Relaxed structures from a DFT study of cyclo[CH(O)CH2CH2CHCHCH2CH2CH] adsorbed on Rh(211)

They can include metastable forms and reference structures, such as a clean host or a free molecule. Learned potentials proposed many of the starting structures, and made any amorphous part.

A slab (C8H12ORh72), relaxed in rev-vdW-DF2 with the first 36 atoms held:
93
Lattice="10.4379 0 0 -2.0876 10.227 0 0 0 25" pbc="T T F"
Rh 9.394 0.852 6
Rh 7.307 2.557 6
Rh 5.219 4.261 6
Rh 3.131 5.966 6
Rh 1.044 7.67 6
Rh -1.044 9.375 6
Rh 3.479 0 6.778
Rh 1.392 1.704 6.778
Rh -0.696 3.409 6.778
Rh 7.654 5.114 6.778
Rh 5.567 6.818 6.778
Rh 3.479 8.523 6.778
Rh 5.915 0.852 7.556
Rh 3.827 2.557 7.556
Rh 1.74 4.261 7.556
Rh -0.348 5.966 7.556
Rh 8.002 7.67 7.556
Rh 5.915 9.375 7.556
Rh 0 0 8.334
Rh 8.35 1.704 8.334
Rh 6.263 3.409 8.334
Rh 4.175 5.114 8.334
Rh 2.088 6.818 8.334
Rh 0 8.523 8.334
Rh 2.436 0.852 9.112
Rh 0.348 2.557 9.112
Rh 8.698 4.261 9.112
Rh 6.611 5.966 9.112
Rh 4.523 7.67 9.112
Rh 2.436 9.375 9.112
Rh 6.959 0 9.89
Rh 4.871 1.704 9.89
Rh 2.783 3.409 9.89
Rh 0.696 5.114 9.89
Rh -1.392 6.818 9.89
Rh 6.959 8.523 9.89
Rh 9.376 0.837 10.655
Rh 7.294 2.545 10.654
Rh 5.209 4.248 10.655
Rh 3.123 5.951 10.65
Rh 1.034 7.658 10.654
Rh -1.056 9.361 10.655
Rh 1.365 1.683 11.4
Rh 9.723 3.391 11.396
Rh 7.635 5.1 11.403
Rh 5.559 6.786 11.416
Rh 3.466 8.497 11.398
Rh 1.379 10.216 11.387
Rh 5.921 0.85 12.176
Rh 3.819 2.561 12.175
Rh 1.739 4.27 12.179
Rh -0.351 5.977 12.186
Rh 8.011 7.669 12.222
Rh 5.922 9.363 12.2
Rh 8.349 1.703 13.034
Rh 6.262 3.413 13.04
Rh 4.156 5.11 13.036
Rh 2.083 6.814 13.029
Rh 0.001 8.535 13.008
Rh 8.338 10.216 13.036
Rh 2.422 0.845 13.693
Rh 0.344 2.546 13.702
Rh 8.699 4.226 13.681
Rh 6.58 5.963 13.711
Rh 4.503 7.674 13.694
Rh 2.417 9.373 13.687
Rh 4.825 1.667 14.412
Rh 2.752 3.36 14.415
Rh 4.805 10.218 14.412
Rh 0.626 5.069 14.459
Rh 9.024 6.772 14.528
Rh 6.935 8.547 14.472
H 0.735 7.954 15.5
H 6.914 5.723 15.799
C -0.038 7.399 16.062
H 8.519 4.095 16.237
C 7.886 6.139 16.206
C 0.43 6.041 16.354
O 6.829 8.347 16.386
H 1.529 5.967 16.506
H -0.956 9.265 16.504
C 8.585 4.976 16.908
C 7.462 7.304 17.099
C -0.658 8.362 17.064
C -0.37 5.164 17.297
H 0.101 4.17 17.364
H 0.165 8.686 17.734
H 8.007 4.7 17.814
H 6.707 6.908 17.819
C 8.614 7.889 17.922
H -0.291 5.593 18.314
H 8.215 8.744 18.491
H 8.931 7.142 18.663

A slab (C8H12ORh72), relaxed in rev-vdW-DF2 with the first 36 atoms held:
93
Lattice="10.4379 0 0 -2.0876 10.227 0 0 0 25" pbc="T T F"
Rh 9.394 0.852 6
Rh 7.307 2.557 6
Rh 5.219 4.261 6
Rh 3.131 5.966 6
Rh 1.044 7.67 6
Rh -1.044 9.375 6
Rh 3.479 0 6.778
Rh 1.392 1.704 6.778
Rh -0.696 3.409 6.778
Rh 7.654 5.114 6.778
Rh 5.567 6.818 6.778
Rh 3.479 8.523 6.778
Rh 5.915 0.852 7.556
Rh 3.827 2.557 7.556
Rh 1.74 4.261 7.556
Rh -0.348 5.966 7.556
Rh 8.002 7.67 7.556
Rh 5.915 9.375 7.556
Rh 0 0 8.334
Rh 8.35 1.704 8.334
Rh 6.263 3.409 8.334
Rh 4.175 5.114 8.334
Rh 2.088 6.818 8.334
Rh 0 8.523 8.334
Rh 2.436 0.852 9.112
Rh 0.348 2.557 9.112
Rh 8.698 4.261 9.112
Rh 6.611 5.966 9.112
Rh 4.523 7.67 9.112
Rh 2.436 9.375 9.112
Rh 6.959 0 9.89
Rh 4.871 1.704 9.89
Rh 2.783 3.409 9.89
Rh 0.696 5.114 9.89
Rh -1.392 6.818 9.89
Rh 6.959 8.523 9.89
Rh 9.386 0.836 10.649
Rh 7.294 2.544 10.656
Rh 5.205 4.247 10.658
Rh 3.116 5.951 10.651
Rh 1.03 7.658 10.652
Rh -1.054 9.361 10.655
Rh 1.387 1.67 11.422
Rh 9.73 3.388 11.397
Rh 7.639 5.101 11.388
Rh 5.544 6.8 11.393
Rh 3.454 8.507 11.395
Rh 1.375 10.213 11.409
Rh 5.906 0.866 12.197
Rh 3.842 2.549 12.23
Rh 1.747 4.25 12.188
Rh -0.346 5.965 12.178
Rh 7.998 7.677 12.175
Rh 5.892 9.385 12.184
Rh 10.423 0.001 13.033
Rh 8.35 1.717 13.019
Rh 6.256 3.408 13.018
Rh 4.171 5.104 13.033
Rh 2.087 6.809 13.033
Rh -0.001 8.522 13.037
Rh 2.412 0.855 13.719
Rh 0.316 2.565 13.687
Rh 8.678 4.263 13.689
Rh 6.596 5.959 13.691
Rh 4.512 7.649 13.688
Rh 2.44 9.324 13.685
Rh 2.762 3.467 14.443
Rh 0.628 5.104 14.408
Rh 8.994 6.785 14.413
Rh 6.918 8.474 14.406
Rh 4.908 10.176 14.437
Rh 4.803 1.656 14.619
H 2.429 0.599 15.672
H 6.746 3.046 15.763
H 7.314 0.835 16.101
C 3.405 1.008 16.113
H 1.932 9.178 16.142
C 6.196 1.05 16.266
C 5.952 2.463 16.253
O 2.363 3.218 16.323
H 4.907 4.226 16.77
C 1.968 10.05 16.828
C 2.93 2.138 17.03
C 5.523 0.072 17.217
H 3.98 9.343 17.192
C 5.21 3.29 17.271
H 2.121 1.71 17.669
H 1.368 9.76 17.714
C 4.004 2.681 17.981
H 5.952 3.597 18.037
H 5.611 0.447 18.251
H 3.525 3.464 18.59
H 4.301 1.886 18.68

A slab (C8H12ORh72), relaxed in rev-vdW-DF2 with the first 36 atoms held:
93
Lattice="10.4379 0 0 -2.0876 10.227 0 0 0 25" pbc="T T F"
Rh 9.394 0.852 6
Rh 7.307 2.557 6
Rh 5.219 4.261 6
Rh 3.131 5.966 6
Rh 1.044 7.67 6
Rh -1.044 9.375 6
Rh 3.479 0 6.778
Rh 1.392 1.704 6.778
Rh -0.696 3.409 6.778
Rh 7.654 5.114 6.778
Rh 5.567 6.818 6.778
Rh 3.479 8.523 6.778
Rh 5.915 0.852 7.556
Rh 3.827 2.557 7.556
Rh 1.74 4.261 7.556
Rh -0.348 5.966 7.556
Rh 8.002 7.67 7.556
Rh 5.915 9.375 7.556
Rh 0 0 8.334
Rh 8.35 1.704 8.334
Rh 6.263 3.409 8.334
Rh 4.175 5.114 8.334
Rh 2.088 6.818 8.334
Rh 0 8.523 8.334
Rh 2.436 0.852 9.112
Rh 0.348 2.557 9.112
Rh 8.698 4.261 9.112
Rh 6.611 5.966 9.112
Rh 4.523 7.67 9.112
Rh 2.436 9.375 9.112
Rh 6.959 0 9.89
Rh 4.871 1.704 9.89
Rh 2.783 3.409 9.89
Rh 0.696 5.114 9.89
Rh -1.392 6.818 9.89
Rh 6.959 8.523 9.89
Rh 9.383 0.83 10.645
Rh 7.288 2.538 10.654
Rh 5.205 4.251 10.65
Rh 3.116 5.952 10.656
Rh 1.033 7.655 10.656
Rh -1.052 9.358 10.653
Rh 1.381 1.679 11.398
Rh 9.725 3.378 11.396
Rh 7.646 5.1 11.384
Rh 5.546 6.8 11.395
Rh 3.46 8.509 11.401
Rh 1.38 10.207 11.397
Rh 5.901 0.876 12.249
Rh 3.839 2.548 12.198
Rh 1.759 4.25 12.199
Rh -0.338 5.962 12.176
Rh 7.996 7.671 12.178
Rh 5.908 9.384 12.198
Rh 8.344 1.698 13.008
Rh 6.261 3.429 12.986
Rh 4.182 5.12 13.029
Rh 2.09 6.816 13.04
Rh 0.005 8.522 13.045
Rh 8.339 10.223 13.024
Rh 2.402 0.83 13.665
Rh 0.324 2.543 13.689
Rh 8.692 4.256 13.684
Rh 6.612 5.953 13.691
Rh 4.522 7.651 13.695
Rh 2.437 9.365 13.698
Rh 2.715 3.38 14.446
Rh 0.649 5.067 14.412
Rh 9.024 6.768 14.411
Rh 6.954 8.465 14.413
Rh 4.832 10.153 14.468
Rh 4.893 1.707 14.644
H 7.242 2.688 15.362
H 5.872 4.491 15.912
C 6.386 2.421 16.015
H 2.965 0.509 16.08
H 2.503 2.756 16.212
O 7.372 0.2 16.318
C 3.633 2.518 16.319
C 3.83 1.099 16.431
C 5.834 3.681 16.665
C 6.888 1.357 16.979
C 4.381 3.544 17.148
H 3.874 4.517 17.063
H 2.727 9.563 17.064
C 4.594 0.331 17.484
H 7.76 1.807 17.512
H 6.496 3.999 17.495
C 5.88 0.931 18.05
H 4.328 3.26 18.214
H 3.891 0.149 18.322
H 6.366 0.177 18.689
H 5.671 1.797 18.696

A slab (C8H12ORh72), relaxed in rev-vdW-DF2 with the first 36 atoms held:
93
Lattice="10.4379 0 0 -2.0876 10.227 0 0 0 25" pbc="T T F"
Rh 9.394 0.852 6
Rh 7.307 2.557 6
Rh 5.219 4.261 6
Rh 3.131 5.966 6
Rh 1.044 7.67 6
Rh -1.044 9.375 6
Rh 3.479 0 6.778
Rh 1.392 1.704 6.778
Rh -0.696 3.409 6.778
Rh 7.654 5.114 6.778
Rh 5.567 6.818 6.778
Rh 3.479 8.523 6.778
Rh 5.915 0.852 7.556
Rh 3.827 2.557 7.556
Rh 1.74 4.261 7.556
Rh -0.348 5.966 7.556
Rh 8.002 7.67 7.556
Rh 5.915 9.375 7.556
Rh 0 0 8.334
Rh 8.35 1.704 8.334
Rh 6.263 3.409 8.334
Rh 4.175 5.114 8.334
Rh 2.088 6.818 8.334
Rh 0 8.523 8.334
Rh 2.436 0.852 9.112
Rh 0.348 2.557 9.112
Rh 8.698 4.261 9.112
Rh 6.611 5.966 9.112
Rh 4.523 7.67 9.112
Rh 2.436 9.375 9.112
Rh 6.959 0 9.89
Rh 4.871 1.704 9.89
Rh 2.783 3.409 9.89
Rh 0.696 5.114 9.89
Rh -1.392 6.818 9.89
Rh 6.959 8.523 9.89
Rh 3.124 5.953 10.647
Rh 1.027 7.654 10.65
Rh 9.383 0.836 10.653
Rh 7.295 2.536 10.658
Rh 5.211 4.243 10.658
Rh -1.053 9.358 10.656
Rh 1.381 1.682 11.4
Rh 9.732 3.381 11.4
Rh 7.646 5.09 11.393
Rh 5.56 6.805 11.391
Rh 3.458 8.503 11.401
Rh 1.372 10.207 11.402
Rh 5.893 0.866 12.21
Rh 3.821 2.562 12.218
Rh 1.75 4.261 12.182
Rh -0.328 5.943 12.206
Rh 8.014 7.665 12.177
Rh 5.911 9.382 12.187
Rh 8.347 1.705 13.04
Rh 6.269 3.418 13.023
Rh 4.187 5.117 13.006
Rh 2.095 6.807 13.011
Rh 0.003 8.505 13.035
Rh 8.35 10.223 13.037
Rh 2.441 0.819 13.68
Rh 0.312 2.537 13.679
Rh 8.697 4.253 13.7
Rh 6.611 5.955 13.691
Rh 4.524 7.655 13.693
Rh 2.436 9.34 13.697
Rh 9.012 6.772 14.421
Rh 6.937 8.468 14.413
Rh 4.848 10.163 14.409
Rh 4.862 1.702 14.501
Rh 2.756 3.321 14.489
Rh 0.655 5.135 14.484
O 2.158 4.774 15.89
H 2.186 0.393 16.002
H 0.9 2.432 16.009
H 4.748 4.679 16.061
H 6.475 2.775 16.18
C 1.982 2.497 16.265
C 5.404 2.654 16.397
C 5.006 1.321 16.644
H 5.833 0.595 16.708
C 2.376 1.139 16.809
C 4.814 3.959 16.898
C 2.189 3.814 16.987
C 3.772 0.857 17.387
H 5.605 4.384 17.549
H 1.755 9.99 17.493
H 1.638 0.87 17.595
H 1.368 4.044 17.699
C 3.519 4.01 17.722
H 3.472 5.019 18.166
H 3.829 1.256 18.416
H 3.555 3.308 18.57

A slab (C8H12ORh72), relaxed in rev-vdW-DF2 with the first 36 atoms held:
93
Lattice="10.4379 0 0 -2.0876 10.227 0 0 0 25" pbc="T T F"
Rh 9.394 0.852 6
Rh 7.307 2.557 6
Rh 5.219 4.261 6
Rh 3.131 5.966 6
Rh 1.044 7.67 6
Rh -1.044 9.375 6
Rh 3.479 0 6.778
Rh 1.392 1.704 6.778
Rh -0.696 3.409 6.778
Rh 7.654 5.114 6.778
Rh 5.567 6.818 6.778
Rh 3.479 8.523 6.778
Rh 5.915 0.852 7.556
Rh 3.827 2.557 7.556
Rh 1.74 4.261 7.556
Rh -0.348 5.966 7.556
Rh 8.002 7.67 7.556
Rh 5.915 9.375 7.556
Rh 0 0 8.334
Rh 8.35 1.704 8.334
Rh 6.263 3.409 8.334
Rh 4.175 5.114 8.334
Rh 2.088 6.818 8.334
Rh 0 8.523 8.334
Rh 2.436 0.852 9.112
Rh 0.348 2.557 9.112
Rh 8.698 4.261 9.112
Rh 6.611 5.966 9.112
Rh 4.523 7.67 9.112
Rh 2.436 9.375 9.112
Rh 6.959 0 9.89
Rh 4.871 1.704 9.89
Rh 2.783 3.409 9.89
Rh 0.696 5.114 9.89
Rh -1.392 6.818 9.89
Rh 6.959 8.523 9.89
Rh 9.38 0.837 10.654
Rh 7.297 2.548 10.653
Rh 5.207 4.249 10.654
Rh 3.12 5.953 10.655
Rh 1.036 7.656 10.654
Rh -1.053 9.353 10.653
Rh 1.375 1.674 11.401
Rh 9.733 3.395 11.389
Rh 7.634 5.096 11.399
Rh 5.55 6.803 11.395
Rh 3.462 8.506 11.407
Rh 1.385 10.194 11.421
Rh 5.923 0.859 12.192
Rh 3.83 2.556 12.171
Rh 1.746 4.257 12.175
Rh -0.356 5.971 12.177
Rh 7.993 7.684 12.204
Rh 5.908 9.388 12.216
Rh 8.348 1.721 13.002
Rh 6.26 3.411 13.033
Rh 4.18 5.104 13.039
Rh 2.092 6.814 13.038
Rh -0.008 8.522 13.027
Rh 8.345 10.223 13.026
Rh 2.421 0.86 13.694
Rh 0.342 2.553 13.692
Rh 8.701 4.25 13.698
Rh 6.615 5.959 13.698
Rh 4.537 7.629 13.684
Rh 2.409 9.371 13.721
Rh 2.749 3.382 14.414
Rh 0.668 5.067 14.413
Rh 9.041 6.761 14.414
Rh 4.836 1.681 14.474
Rh 6.926 8.49 14.486
Rh 4.833 10.181 14.519
H 8.944 1.107 15.595
H 2.535 9.123 15.686
H 7.348 2.754 16.021
C 8.041 0.747 16.126
C 3.433 9.713 16.081
C 5.049 0.847 16.404
O 7.113 8.833 16.369
H 4.343 7.822 16.531
H 3.974 0.893 16.671
C 7.349 1.939 16.768
C 4.07 8.739 17.082
C 6.401 9.852 17.053
C 5.906 1.748 17.271
H 5.425 2.737 17.347
H 7.976 2.301 17.609
H 9.214 0.071 17.773
H 3.277 8.438 17.796
C 5.273 9.233 17.887
H 5.902 1.344 18.302
H 5.696 8.381 18.445
H 4.961 9.973 18.639
